Relaxed surfaces of Ru7IrO16 (Immm)

Miller indices refer to the conventional cell with roughly a = 6.4 Å, b = 6.4 Å, c = 12.6 Å. A slab's termination, or an adsorbate's site, needn't be the most stable one. Unless it was free, the lattice is the bulk crystal's, which may come from another functional.

A (010) slab with S added as an adsorbate (3 Ir, 48 O, 21 Ru and 1 S atoms), relaxed in RPBE with the first 44 atoms held:
73
Lattice="6.4456 0 0 0 12.5748 0 0 0 23.3764" pbc="T T F"
O 0 4.706 5.97
O 0 7.869 5.97
O 0 1.577 6.055
O 0 10.998 6.055
Ru 0 0 7.132
O 2.005 0 7.149
O 4.44 0 7.149
Ru 0 3.167 7.113
Ru 0 9.408 7.113
O 1.999 3.146 7.153
O 4.447 3.146 7.153
Ir 0 6.287 7.169
O 1.989 6.287 7.181
O 4.456 6.287 7.181
O 1.999 9.429 7.153
O 4.447 9.429 7.153
Ru 3.223 1.571 7.298
Ru 3.223 4.709 7.313
Ru 3.223 7.866 7.313
Ru 3.223 11.004 7.298
O 0 1.56 8.474
O 0 4.686 8.461
O 0 7.889 8.461
O 0 11.014 8.474
O 3.223 1.581 9.198
O 3.223 4.714 9.2
O 3.223 7.861 9.2
O 3.223 10.994 9.198
O 1.238 0 10.438
Ir 3.223 0 10.438
O 5.208 0 10.438
Ru 0 1.576 10.438
O 1.246 3.142 10.438
O 5.2 3.142 10.438
Ru 3.223 3.151 10.438
Ru 0 4.715 10.438
O 1.247 6.287 10.438
Ru 3.223 6.287 10.438
O 5.199 6.287 10.438
Ru 0 7.859 10.438
O 1.246 9.433 10.438
Ru 3.223 9.424 10.438
O 5.2 9.433 10.438
Ru 0 10.999 10.438
O 3.252 1.581 11.669
O 3.226 4.714 11.678
O 3.251 7.861 11.667
O 3.278 10.996 11.691
O 6.377 1.587 12.414
O 6.418 4.689 12.407
O 6.375 7.873 12.418
O 6.403 11.011 12.408
O 1.946 0.046 13.577
Ru 3.205 1.559 13.565
Ru 3.211 4.71 13.563
Ru 3.203 7.879 13.554
O 1.938 9.387 13.578
O 1.993 3.144 13.68
O 1.981 6.289 13.656
O 4.439 6.289 13.73
Ir 6.433 6.284 13.693
Ru 6.436 9.427 13.722
Ru 6.44 12.563 13.712
O 4.428 3.146 13.758
Ru 6.434 3.158 13.751
Ru 3.135 11.007 13.78
O 4.415 9.462 13.853
O 4.414 12.543 13.857
O 0.015 1.568 14.771
O 0.016 7.872 14.839
O 0.026 4.704 14.893
O 0.43 11.009 15.186
S 1.99 11.003 15.819

A (010) slab with S added as an adsorbate (3 Ir, 48 O, 21 Ru and 1 S atoms), relaxed in RPBE with the first 44 atoms held:
73
Lattice="6.4456 0 0 0 12.5748 0 0 0 23.3764" pbc="T T F"
O 0 4.706 5.97
O 0 7.869 5.97
O 0 1.577 6.055
O 0 10.998 6.055
Ru 0 0 7.132
O 2.005 0 7.149
O 4.44 0 7.149
Ru 0 3.167 7.113
Ru 0 9.408 7.113
O 1.999 3.146 7.153
O 4.447 3.146 7.153
Ir 0 6.287 7.169
O 1.989 6.287 7.181
O 4.456 6.287 7.181
O 1.999 9.429 7.153
O 4.447 9.429 7.153
Ru 3.223 1.571 7.298
Ru 3.223 4.709 7.313
Ru 3.223 7.866 7.313
Ru 3.223 11.004 7.298
O 0 1.56 8.474
O 0 4.686 8.461
O 0 7.889 8.461
O 0 11.014 8.474
O 3.223 1.581 9.198
O 3.223 4.714 9.2
O 3.223 7.861 9.2
O 3.223 10.994 9.198
O 1.238 0 10.438
Ir 3.223 0 10.438
O 5.208 0 10.438
Ru 0 1.576 10.438
O 1.246 3.142 10.438
O 5.2 3.142 10.438
Ru 3.223 3.151 10.438
Ru 0 4.715 10.438
O 1.247 6.287 10.438
Ru 3.223 6.287 10.438
O 5.199 6.287 10.438
Ru 0 7.859 10.438
O 1.246 9.433 10.438
Ru 3.223 9.424 10.438
O 5.2 9.433 10.438
Ru 0 10.999 10.438
O 3.223 1.581 11.666
O 3.223 4.713 11.681
O 3.223 7.86 11.663
O 3.223 10.998 11.695
O 0 1.567 12.393
O 0 4.684 12.416
O 0 7.884 12.405
O 0 11.014 12.385
Ru 3.223 7.878 13.54
Ru 3.223 1.56 13.554
Ru 3.223 4.71 13.568
O 1.996 0.013 13.706
O 4.45 0.013 13.706
O 2.003 3.144 13.72
O 4.442 3.144 13.72
Ir 0 6.292 13.703
O 1.992 6.292 13.691
O 4.453 6.292 13.691
Ru 0 9.419 13.732
O 1.993 9.417 13.705
O 4.453 9.417 13.705
Ru 0 12.564 13.709
Ru 0 3.159 13.765
Ru 3.223 11.008 13.953
O 0 1.571 14.805
O 0 10.998 14.808
O 0 4.703 14.894
O 0 7.878 14.886
S 3.223 10.997 16.073

A (010) slab (3 Ir, 48 O and 21 Ru atoms), relaxed in RPBE with the first 44 atoms held:
72
Lattice="6.4456 0 0 0 12.5748 0 0 0 23.3764" pbc="T T F"
O 0 4.706 5.97
O 0 7.869 5.97
O 0 1.577 6.055
O 0 10.998 6.055
Ru 0 0 7.132
O 2.005 0 7.149
O 4.44 0 7.149
Ru 0 3.167 7.113
Ru 0 9.408 7.113
O 1.999 3.146 7.153
O 4.447 3.146 7.153
Ir 0 6.287 7.169
O 1.989 6.287 7.181
O 4.456 6.287 7.181
O 1.999 9.429 7.153
O 4.447 9.429 7.153
Ru 3.223 1.571 7.298
Ru 3.223 4.709 7.313
Ru 3.223 7.866 7.313
Ru 3.223 11.004 7.298
O 0 1.56 8.474
O 0 4.686 8.461
O 0 7.889 8.461
O 0 11.014 8.474
O 3.223 1.581 9.198
O 3.223 4.714 9.2
O 3.223 7.861 9.2
O 3.223 10.994 9.198
O 1.238 0 10.438
Ir 3.223 0 10.438
O 5.208 0 10.438
Ru 0 1.576 10.438
O 1.246 3.142 10.438
O 5.2 3.142 10.438
Ru 3.223 3.151 10.438
Ru 0 4.715 10.438
O 1.247 6.287 10.438
Ru 3.223 6.287 10.438
O 5.199 6.287 10.438
Ru 0 7.859 10.438
O 1.246 9.433 10.438
Ru 3.223 9.424 10.438
O 5.2 9.433 10.438
Ru 0 10.999 10.438
O 3.223 1.581 11.679
O 3.223 4.714 11.676
O 3.223 7.861 11.676
O 3.222 10.994 11.679
O 0 1.561 12.401
O 0 4.687 12.412
O 0 7.889 12.413
O 0 11.013 12.401
Ru 3.222 1.571 13.579
Ru 3.222 4.709 13.564
Ru 3.222 7.867 13.565
Ru 3.222 11.005 13.579
Ru 0 0.001 13.744
O 2.004 0.001 13.727
O 4.441 0 13.727
O 1.998 3.146 13.723
O 4.446 3.147 13.724
Ir 0 6.287 13.705
O 1.989 6.288 13.695
O 4.456 6.288 13.695
O 1.999 9.43 13.723
O 4.447 9.43 13.723
Ru 0 3.167 13.762
Ru 0 9.411 13.761
O 0 1.578 14.821
O 0 10.999 14.822
O 0 4.707 14.905
O 0 7.869 14.9
